Relaxed crystal structures

Ni4Sn3Sb9 (Cm), relaxed in r2SCAN:
{"group": "Cm", "cell": {"a": 12.875, "b": 9.233, "c": 9.091, "beta": 134.96}, "sites": [["Ni", "4b", 0, 0.2469, 0], ["Ni", "4b", 0.0024, 0.2503, 0.5054], ["Sn", "2a", 0.5858, 0, 0.1772], ["Sn", "2a", 0.5839, 0, 0.4915], ["Sn", "2a", 0.9148, 0, 0.5074], ["Sb", "2a", 0.9115, 0, 0.8187], ["Sb", "4b", 0.0938, 0.3369, 0.8455], ["Sb", "4b", 0.2505, 0.1582, 0.6695], ["Sb", "4b", 0.252, 0.1594, 0.3381], ["Sb", "4b", 0.4115, 0.3355, 0.1646]]}

Hf3NiPt2Sn3 (Imm2), relaxed in r2SCAN:
{"group": "Imm2", "cell": {"a": 4.426, "b": 13.268, "c": 6.277}, "sites": [["Ni", "2a", 0, 0, 0], ["Pt", "4d", 0, 0.3338, -0.0012], ["Hf", "4d", 0, 0.164, 0.2455], ["Hf", "2b", 0, 0.5, 0.2563], ["Sn", "4d", 0, 0.1618, 0.7558], ["Sn", "2b", 0, 0.5, 0.7368]]}

Hf3NiPt2AlSnSb (Imm2), relaxed in r2SCAN:
{"group": "Imm2", "cell": {"a": 4.392, "b": 4.366, "c": 18.738}, "sites": [["Ni", "2a", 0, 0, 0], ["Pt", "2a", 0, 0, 0.332], ["Pt", "2a", 0, 0, 0.6604], ["Hf", "2b", 0, 0.5, 0.076], ["Hf", "2b", 0, 0.5, 0.4241], ["Hf", "2b", 0, 0.5, 0.7454], ["Sb", "2b", 0, 0.5, 0.2472], ["Al", "2b", 0, 0.5, 0.5791], ["Sn", "2b", 0, 0.5, 0.9185]]}

Hf3NiPt2InSnSb (Imm2), relaxed in PBEsol:
{"group": "Imm2", "cell": {"a": 4.398, "b": 4.398, "c": 18.785}, "sites": [["Ni", "2a", 0, 0, 0], ["Pt", "2a", 0, 0, 0.3361], ["Pt", "2a", 0, 0, 0.6698], ["Hf", "2b", 0, 0.5, 0.0813], ["Hf", "2b", 0, 0.5, 0.4241], ["Hf", "2b", 0, 0.5, 0.7518], ["Sb", "2b", 0, 0.5, 0.2523], ["In", "2b", 0, 0.5, 0.5813], ["Sn", "2b", 0, 0.5, 0.9234]]}

Hf3NiAu2Al2Sn (Imm2), relaxed in PBEsol:
{"group": "Imm2", "cell": {"a": 4.33, "b": 13.119, "c": 6.194}, "sites": [["Ni", "2a", 0, 0, 0], ["Au", "4d", 0, 0.3301, 0.0134], ["Hf", "4d", 0, 0.1628, 0.2479], ["Hf", "2b", 0, 0.5, 0.2722], ["Al", "4d", 0, 0.1605, 0.7649], ["Sn", "2b", 0, 0.5, 0.7464]]}

Hf3NiPdPtAlSnSb (Cm), relaxed in r2SCAN:
{"group": "Im", "cell": {"a": 13.118, "b": 4.392, "c": 6.204, "beta": 89.94}, "sites": [["Ni", "2a", 0, 0, 0], ["Pt", "2a", 0.3376, 0, -0.0138], ["Pd", "2a", 0.6608, 0, -0.0086], ["Hf", "2a", 0.1573, 0, 0.2391], ["Hf", "2a", 0.8435, 0, 0.235], ["Hf", "2a", 0.4965, 0, 0.2566], ["Sb", "2a", 0.1615, 0, 0.7487], ["Sn", "2a", 0.8334, 0, 0.7492], ["Al", "2a", 0.4997, 0, 0.7378]]}

LiHf3NiPt2AlSn2 (Imm2), relaxed in PBEsol:
{"group": "Imm2", "cell": {"a": 4.344, "b": 13.156, "c": 6.302}, "sites": [["Ni", "2a", 0, 0, 0], ["Li", "2a", 0, 0, 0.4808], ["Pt", "4d", 0, 0.343, -0.0187], ["Hf", "4d", 0, 0.1648, 0.2234], ["Hf", "2b", 0, 0.5, 0.2674], ["Sn", "4d", 0, 0.1659, 0.7477], ["Al", "2b", 0, 0.5, 0.7265]]}

LiHf3NiPd2AlSn2 (Imm2), relaxed in r2SCAN:
{"group": "Imm2", "cell": {"a": 4.359, "b": 13.206, "c": 6.325}, "sites": [["Ni", "2a", 0, 0, 0], ["Li", "2a", 0, 0, 0.4805], ["Pd", "4d", 0, 0.3426, -0.0203], ["Hf", "4d", 0, 0.1645, 0.2202], ["Hf", "2b", 0, 0.5, 0.269], ["Sn", "4d", 0, 0.1666, 0.7432], ["Al", "2b", 0, 0.5, 0.7272]]}

LiZr3NiPt2AlSn2 (Imm2), relaxed in PBEsol:
{"group": "Imm2", "cell": {"a": 4.367, "b": 13.212, "c": 6.328}, "sites": [["Ni", "2a", 0, 0, 0], ["Li", "2a", 0, 0, 0.4815], ["Pt", "4d", 0, 0.343, -0.0192], ["Zr", "4d", 0, 0.1649, 0.2224], ["Zr", "2b", 0, 0.5, 0.2688], ["Sn", "4d", 0, 0.1663, 0.7456], ["Al", "2b", 0, 0.5, 0.7289]]}

Li3Hf9Ni3Pd5PtAl3Sn6 (Cm), relaxed in r2SCAN:
{"group": "Im", "cell": {"a": 13.209, "b": 13.082, "c": 6.327, "beta": 90}, "sites": [["Ni", "2a", 0, 0, 0], ["Ni", "4b", -0.0006, 0.3336, 0], ["Li", "2a", -0.0005, 0, 0.4795], ["Li", "4b", -0.0007, 0.3338, 0.481], ["Pt", "2a", 0.3431, 0, -0.0203], ["Pd", "4b", 0.3422, 0.3334, -0.0197], ["Pd", "2a", 0.6573, 0, -0.0207], ["Pd", "4b", 0.6572, 0.3334, -0.0199], ["Hf", "2a", 0.1648, 0, 0.2202], ["Hf", "4b", 0.1637, 0.3335, 0.2203], ["Hf", "2a", 0.8352, 0, 0.2204], ["Hf", "4b", 0.8351, 0.3336, 0.2217], ["Hf", "2a", 0.4996, 0, 0.2683], ["Hf", "4b", 0.4997, 0.3332, 0.269], ["Sn", "2a", 0.1653, 0, 0.7422], ["Sn", "4b", 0.1662, 0.3334, 0.7432], ["Sn", "2a", 0.8333, 0, 0.7434], ["Sn", "4b", 0.8329, 0.3321, 0.7455], ["Al", "2a", 0.4999, 0, 0.727], ["Al", "4b", 0.4996, 0.3332, 0.7274]]}

LiHf3NiPd2AlSn2 (Imm2), relaxed in r2SCANh:
{"group": "Imm2", "cell": {"a": 4.354, "b": 13.184, "c": 6.31}, "sites": [["Ni", "2a", 0, 0, 0], ["Li", "2a", 0, 0, 0.4814], ["Pd", "4d", 0, 0.3423, -0.0195], ["Hf", "4d", 0, 0.1643, 0.2208], ["Hf", "2b", 0, 0.5, 0.2696], ["Sn", "4d", 0, 0.1666, 0.7433], ["Al", "2b", 0, 0.5, 0.7285]]}

Li3Hf9Ni3Pd5PtAl3Sn6 (Cm), relaxed in r2SCAN:
{"group": "Im", "cell": {"a": 13.265, "b": 13.19, "c": 6.254, "beta": 90.06}, "sites": [["Pt", "2a", -0.0012, 0, 0.0024], ["Pd", "4b", -0.0013, 0.3332, 0.0009], ["Li", "2a", 0.0043, 0, 0.476], ["Li", "4b", 0.0043, 0.3333, 0.4765], ["Ni", "2a", 0.3398, 0, -0.0154], ["Ni", "4b", 0.34, 0.3335, -0.0152], ["Pd", "2a", 0.6584, 0, -0.0182], ["Pd", "4b", 0.6584, 0.3334, -0.0176], ["Hf", "2a", 0.1713, 0, 0.2252], ["Hf", "4b", 0.1712, 0.3331, 0.2252], ["Hf", "2a", 0.8312, 0, 0.2395], ["Hf", "4b", 0.8314, 0.333, 0.2399], ["Hf", "2a", 0.4957, 0, 0.25], ["Hf", "4b", 0.4959, 0.3335, 0.2501], ["Sn", "2a", 0.1731, 0, 0.743], ["Sn", "4b", 0.1717, 0.3334, 0.7446], ["Sn", "2a", 0.8298, 0, 0.7309], ["Sn", "4b", 0.8309, 0.3333, 0.7325], ["Al", "2a", 0.495, 0, 0.7381], ["Al", "4b", 0.4953, 0.3331, 0.738]]}
